Relaxed surfaces of NaHf4N5 (R-3m)

Miller indices refer to the conventional cell with roughly a = 3.2 Å, c = 40.0 Å. A slab's termination, or an adsorbate's site, needn't be the most stable one. Unless it was free, the lattice is the bulk crystal's, which may come from another functional.

A (1 0 -1 10) slab (20 Hf, 25 N and 5 Na atoms), relaxed in r2SCAN+rVV10:
50
Lattice="3.2174 0 0 0 16.3591 0 0 0 24.6221" pbc="T T F"
Na 1.609 5.373 7.469
N 0 7.372 7.492
Hf 1.609 8.572 7.726
N 0 13.453 7.739
N 0 0.234 7.758
N 0 10.439 7.766
Hf 1.609 1.846 7.91
N 0 3.202 7.883
Hf 1.609 11.912 7.884
Hf 1.609 15.03 7.96
N 1.609 8.802 9.804
Na 0 6.859 9.938
N 1.609 1.877 10.031
Hf 0 3.632 9.955
Hf 0 10.115 10.049
N 1.609 11.839 9.994
Hf 0 0.209 10.092
Hf 0 13.502 10.073
N 1.609 15.036 10.094
N 1.609 4.938 10.162
N 0 10.401 12.13
N 0 0.27 12.311
Hf 1.609 1.863 12.331
N 0 3.481 12.251
Hf 1.609 5.157 12.276
Na 1.609 8.449 12.311
Hf 1.609 11.742 12.346
Hf 1.609 15.036 12.291
N 0 13.418 12.371
N 0 6.498 12.492
Hf 0 0.331 14.531
N 1.609 1.863 14.528
Hf 0 3.397 14.549
N 1.609 11.961 14.46
N 1.609 5.059 14.629
Hf 0 6.784 14.573
N 1.609 15.022 14.591
Na 0 10.04 14.684
Hf 0 13.267 14.667
N 1.609 8.097 14.818
Hf 1.609 1.868 16.662
Hf 1.609 4.987 16.739
N 0 13.697 16.739
Hf 1.609 15.053 16.712
N 0 0.306 16.864
N 0 3.446 16.883
N 0 6.459 16.856
Hf 1.609 8.327 16.896
N 0 9.527 17.13
Na 1.609 11.526 17.153

A (0001) slab (8 Hf, 10 N and 2 Na atoms), relaxed in r2SCAN+rVV10:
20
Lattice="3.2174 0 0 0 5.5727 0 0 0 28.4669" pbc="T T F"
Na 0 0.061 7.617
N 1.609 4.673 9.221
N 0 1.822 9.289
Hf 0 3.694 10.136
Hf 1.609 0.938 10.234
N 1.609 2.799 11.639
N 0 5.558 11.669
Hf 0 1.864 12.977
Hf 1.609 4.637 12.962
N 1.609 0.929 14.233
N 0 3.715 14.233
Hf 1.609 2.793 15.504
Hf 0 5.566 15.49
N 0 1.873 16.798
N 1.609 4.632 16.828
Hf 1.609 0.919 18.233
Hf 0 3.736 18.331
N 0 0.035 19.178
N 1.609 2.757 19.246
Na 0 1.797 20.85

A (10-17) slab (40 Hf, 50 N and 10 Na atoms), relaxed in r2SCAN+rVV10:
100
Lattice="6.4347 0 0 -1.6087 14.9541 0 0 0 27.5461" pbc="T T F"
Na 0 0.746 6.634
N 1.572 2.277 7.436
N 4.862 2.276 7.436
Hf 3.217 3.309 7.915
Hf 0 3.405 7.962
N 1.607 5.164 8.323
N 4.827 5.163 8.323
Hf 0 6.579 8.682
Hf 3.217 6.561 8.675
N 1.61 8.112 8.775
N 4.825 8.112 8.775
Hf 0 9.623 9.236
Hf 3.217 9.62 9.233
N 1.609 11.183 9.27
N 4.826 11.182 9.272
Na 1.626 1.113 9.663
Na 4.808 1.112 9.664
Hf 0.003 12.739 9.677
Hf 3.214 12.738 9.677
N 4.826 14.087 9.844
N 1.609 14.074 9.876
N 0 3.179 10.045
N 3.217 3.16 10.019
Hf 1.615 4.407 10.504
Hf 4.82 4.408 10.504
N 0 6.149 10.745
N 3.217 6.142 10.741
Hf 1.61 7.773 11.086
Hf 4.825 7.772 11.085
N -0.001 9.282 11.339
N 3.218 9.282 11.338
Hf 1.61 10.796 11.578
Hf 4.825 10.796 11.577
N -0.004 12.448 11.777
N 3.221 12.449 11.778
Hf 1.608 14.19 11.985
Hf 4.826 14.195 11.978
N 1.608 0.497 12.385
N 4.827 0.497 12.384
Na 0 2.415 12.478
Na 3.217 2.413 12.482
N 1.61 4.377 12.609
N 4.825 4.378 12.609
Hf 0.001 5.667 13.031
Hf 3.217 5.67 13.033
N 1.608 7.322 13.334
N 4.827 7.323 13.329
Hf 0.001 8.935 13.504
Hf 3.217 8.936 13.504
N 1.608 10.505 13.774
N 4.827 10.506 13.772
Hf -0.001 12.076 14.042
Hf 3.218 12.075 14.042
N 1.608 13.688 14.217
N 4.827 13.689 14.212
Hf 1.608 0.39 14.516
Hf 4.827 0.387 14.513
N -0.001 1.68 14.937
N 3.219 1.679 14.937
Na 1.609 3.642 15.068
Na 4.826 3.644 15.065
N 0.001 5.56 15.161
N 3.217 5.56 15.162
Hf 1.608 6.816 15.568
Hf 4.826 6.821 15.561
N 0.004 8.563 15.769
N 3.214 8.562 15.768
Hf 1.61 10.215 15.969
Hf 4.825 10.215 15.969
N 0.001 11.729 16.207
N 3.217 11.729 16.208
Hf 1.61 13.239 16.461
Hf 4.825 13.238 16.46
N 0 14.862 16.801
N 3.217 14.869 16.806
Hf -0.006 1.649 17.042
Hf 3.224 1.649 17.042
N 1.609 2.878 17.501
N 4.826 2.896 17.528
N 1.609 6.924 17.702
N 4.826 6.937 17.67
Na -0.018 4.944 17.883
Na 3.235 4.944 17.882
Hf -0.003 8.272 17.869
Hf 3.22 8.273 17.869
N 1.609 9.829 18.274
N 4.826 9.828 18.277
Hf 0 11.388 18.31
Hf 3.217 11.391 18.313
N 1.61 12.899 18.771
N 4.825 12.899 18.771
Hf 0 14.432 18.864
Hf 3.218 14.45 18.871
N 0.002 0.893 19.223
N 3.216 0.894 19.223
Hf 1.609 2.651 19.584
Hf 4.826 2.748 19.631
N 0.037 3.78 20.11
N 3.181 3.781 20.11
Na 1.609 5.311 20.912

A (10-14) slab (32 Hf, 40 N and 8 Na atoms), relaxed in r2SCAN+rVV10:
80
Lattice="6.4347 0 0 0 13.9699 0 0 0 25.744" pbc="T T F"
Na 0 0.713 6.808
N 0 7.25 7.712
N 1.572 2.081 7.873
N 4.862 2.081 7.873
Hf 1.568 8.483 8.191
Hf 4.867 8.483 8.191
Hf 3.217 3.036 8.485
Hf 0 3.116 8.543
N 0 9.987 8.622
N 3.217 9.999 8.667
N 1.622 4.787 9.198
N 4.812 4.787 9.198
Hf 1.621 11.432 9.309
Hf 4.813 11.432 9.309
Hf 0 6.166 9.483
Hf 3.217 6.124 9.622
N 0 12.724 9.741
N 3.217 12.715 9.76
Na 1.621 0.673 9.917
Na 4.814 0.673 9.917
N 1.607 7.68 10.182
N 4.828 7.68 10.182
N 0 2.623 10.585
N 3.217 2.609 10.56
Hf 0 9.167 10.791
Hf 3.217 9.167 10.785
Hf 1.612 3.774 11.208
Hf 4.822 3.774 11.208
N 1.608 10.741 11.306
N 4.826 10.741 11.306
N 0 5.476 11.775
N 3.217 5.469 11.765
Hf 0 12.4 11.825
Hf 3.217 12.4 11.839
Hf 1.598 6.986 12.298
Hf 4.837 6.986 12.298
N 1.606 13.56 12.453
N 4.829 13.56 12.453
Na 0 1.483 12.872
Na 3.217 1.481 12.872
N 0 8.471 12.89
N 3.217 8.463 12.854
N 1.612 3.374 13.291
N 4.823 3.374 13.291
Hf 1.62 9.948 13.446
Hf 4.815 9.948 13.446
Hf 0 4.534 13.905
Hf 3.217 4.534 13.919
N 0 11.465 13.979
N 3.217 11.458 13.969
N 1.609 6.193 14.438
N 4.826 6.193 14.438
Hf 1.605 13.16 14.536
Hf 4.83 13.16 14.536
Hf 0 7.767 14.959
Hf 3.217 7.766 14.953
N 3.217 0.341 15.159
N 0 0.355 15.184
N 1.611 9.254 15.562
N 4.824 9.254 15.562
Na 1.596 2.291 15.827
Na 4.838 2.291 15.827
N 0 4.219 15.984
N 3.217 4.21 16.003
Hf 0 10.81 16.122
Hf 3.217 10.768 16.261
Hf 1.596 5.502 16.435
Hf 4.839 5.502 16.435
N 1.595 12.147 16.546
N 4.84 12.147 16.546
N 0 6.935 17.077
N 3.217 6.947 17.122
Hf 3.217 13.818 17.201
Hf 0 13.898 17.259
Hf 1.649 8.451 17.553
Hf 4.785 8.451 17.553
N 1.645 0.883 17.871
N 4.79 0.883 17.871
N 3.217 9.684 18.032
Na 3.217 2.251 18.936

A (1 1 -2 21) slab (36 Hf, 45 N and 9 Na atoms), relaxed in r2SCAN+rVV10 with the first 33 atoms held:
90
Lattice="5.5727 0 0 -0.9288 17.5546 0 0 0 26.0025" pbc="T T F"
Hf 2.786 7.26 11.098
N 2.786 12.401 11.202
Hf 2.786 17.541 11.307
Hf 3.715 10.412 11.636
N 3.715 15.422 11.632
N 3.715 5.475 11.702
Na 4.644 3.108 11.819
N 0 0.74 11.937
N 4.644 8.348 12.007
Hf 4.644 13.358 12.003
Hf 0 6.228 12.332
N 0 11.369 12.436
Hf 0 16.509 12.541
N 0.929 4.443 12.936
Hf 0.929 9.38 12.87
N 0.929 14.39 12.866
Na 1.858 2.076 13.053
N 1.858 7.316 13.241
Hf 1.858 12.326 13.237
N 1.858 17.263 13.171
Hf 2.786 5.196 13.566
N 2.786 10.337 13.67
Hf 2.786 15.477 13.775
Hf 3.715 8.348 14.104
N 3.715 13.358 14.1
N 3.715 3.411 14.17
Na 4.644 1.044 14.288
N 4.644 16.231 14.405
N 4.644 6.284 14.475
Hf 4.644 11.294 14.471
Hf 0 4.165 14.8
N 0 9.305 14.905
Hf 0 14.445 15.009
Hf 1.191 2.735 7.532
N 0.219 15.318 7.68
Na 2.044 6.291 7.925
N 2.03 0.942 8
N 1.055 8.43 8.033
Hf 1.01 13.448 8.067
N 2.728 3.704 8.172
N 1.987 11.504 8.429
Hf 1.746 16.493 8.379
Hf 2.63 9.357 8.684
N 2.72 14.453 8.781
Hf 3.688 2.001 8.9
N 0.078 2.732 9.212
N 3.663 7.56 9.224
Hf 3.694 12.36 9.237
N 3.635 17.418 9.23
Na 4.586 5.196 9.255
Hf 4.569 15.437 9.371
N 4.62 10.419 9.645
Hf -0.029 8.279 9.678
Hf 0.895 0.961 10.048
N 0.026 13.454 9.966
Hf 0.867 11.37 10.349
N 0.903 16.462 10.318
Na 1.83 4.177 10.511
N 0.917 6.497 10.477
N 2.783 1.799 10.713
N 1.855 9.4 10.733
Hf 1.862 14.381 10.845
Hf 0.964 7.295 15.302
N 0.939 2.356 15.408
N 0.929 12.294 15.371
N 1.868 15.208 15.632
Na 0.964 17.547 15.613
N 1.841 5.241 15.752
Hf 1.934 10.327 15.769
Hf 2.826 3.234 16.075
N 2.751 8.299 16.118
Hf 2.81 13.418 16.428
N 3.741 11.274 16.458
Hf 3.819 6.34 16.598
N 3.645 1.45 16.924
N 4.739 4.323 16.884
Hf 4.662 9.264 16.893
N 4.696 14.134 16.882
Na 3.776 16.517 16.862
Hf 0.036 2.171 17.218
N 0.054 7.251 17.377
Hf 0.141 12.328 17.416
Hf 0.954 5.212 17.677
N 0.82 10.174 17.681
N 0.997 0.476 17.958
Hf 1.724 8.321 18.045
N 1.695 3.26 18.131
N 1.72 13.257 18.065
Na 0.743 15.399 18.188
Hf 2.529 1.457 18.596

A (1 1 -2 24) slab (36 Hf, 45 N and 9 Na atoms), relaxed in r2SCAN+rVV10:
90
Lattice="5.5727 0 0 1.8576 18.6274 0 0 0 25.7407" pbc="T T F"
Hf 5.918 17.014 7.398
N 6.777 15.205 7.779
Na 4.761 2.152 7.893
N 1.861 17.981 8.089
N 3.813 4.312 8.183
Hf 2.001 13.247 8.205
N 2.947 11.312 8.343
Hf 3.787 9.284 8.729
Hf 2.823 16.267 8.782
Hf 5.391 5.18 8.898
N 4.761 7.309 8.876
N 3.69 14.122 9.037
Na 1.769 0.86 9.131
N 4.791 16.946 9.067
N 0.846 3.315 9.258
Hf 4.646 12.133 9.289
N 5.528 10.139 9.498
Hf 2.717 4.011 9.796
Hf 0.896 8.138 9.775
Hf 5.618 15.143 9.881
N 1.825 6.113 10.029
N 6.604 13.147 10.096
Hf 1.847 11.022 10.297
N 3.653 2.129 10.407
Na 6.459 18.363 10.381
N 1.919 15.979 10.581
Hf 3.655 7.017 10.746
N 2.848 9.057 10.65
N 4.635 5.01 10.958
Hf 5.513 2.834 11.055
Hf 2.844 14.131 11.158
N 3.777 12.021 11.297
N 0.869 1.002 11.579
Hf 4.661 9.991 11.573
N 5.6 7.953 11.742
N 4.722 14.871 11.746
Na 3.7 17.265 11.68
Hf 0.926 5.9 11.979
N 1.813 3.844 12.133
Hf 2.73 1.743 12.217
Hf 5.644 13.005 12.296
N 6.54 10.919 12.476
Hf 1.92 8.89 12.63
N 5.517 18.533 12.749
N 2.786 6.824 12.87
Na 6.501 16.138 12.87
N 1.913 13.743 12.992
Hf 3.653 4.758 13.11
N 4.605 2.729 13.265
Hf 5.502 0.643 13.444
Hf 2.843 11.906 13.524
N 3.76 9.804 13.608
Hf 4.647 7.748 13.762
N 5.546 5.695 13.998
N 2.708 17.404 13.994
Na 3.73 15.011 14.061
Hf 0.912 3.657 14.167
N 4.703 12.646 14.161
N 1.796 1.627 14.444
Hf 4.586 18.145 14.582
Hf 5.632 10.814 14.686
N 0.938 8.638 14.783
Hf 1.918 6.631 14.995
N 2.724 4.591 15.09
N 5.511 16.296 15.16
N 1.919 11.519 15.334
Hf 3.725 2.626 15.444
Na 6.544 13.912 15.36
N 4.542 0.501 15.645
N 3.747 7.535 15.712
Hf 2.856 9.637 15.945
Hf 1.812 17.132 15.86
Hf 4.677 5.51 15.966
N 5.617 3.509 16.243
Hf 0.927 1.515 16.451
N 4.727 10.333 16.483
Na 3.804 12.788 16.609
N 2.639 15.329 16.674
N 3.74 18.153 16.704
Hf 5.755 8.469 16.843
N 0.811 6.339 16.864
Hf 1.785 4.364 17.012
Hf 4.607 16.009 16.958
N 2.626 2.337 17.398
Hf 3.571 0.401 17.535
N 1.76 9.337 17.557
N 5.57 14.295 17.651
Na 6.384 11.496 17.848
N 6.226 17.07 17.962
Hf 7.085 15.262 18.342
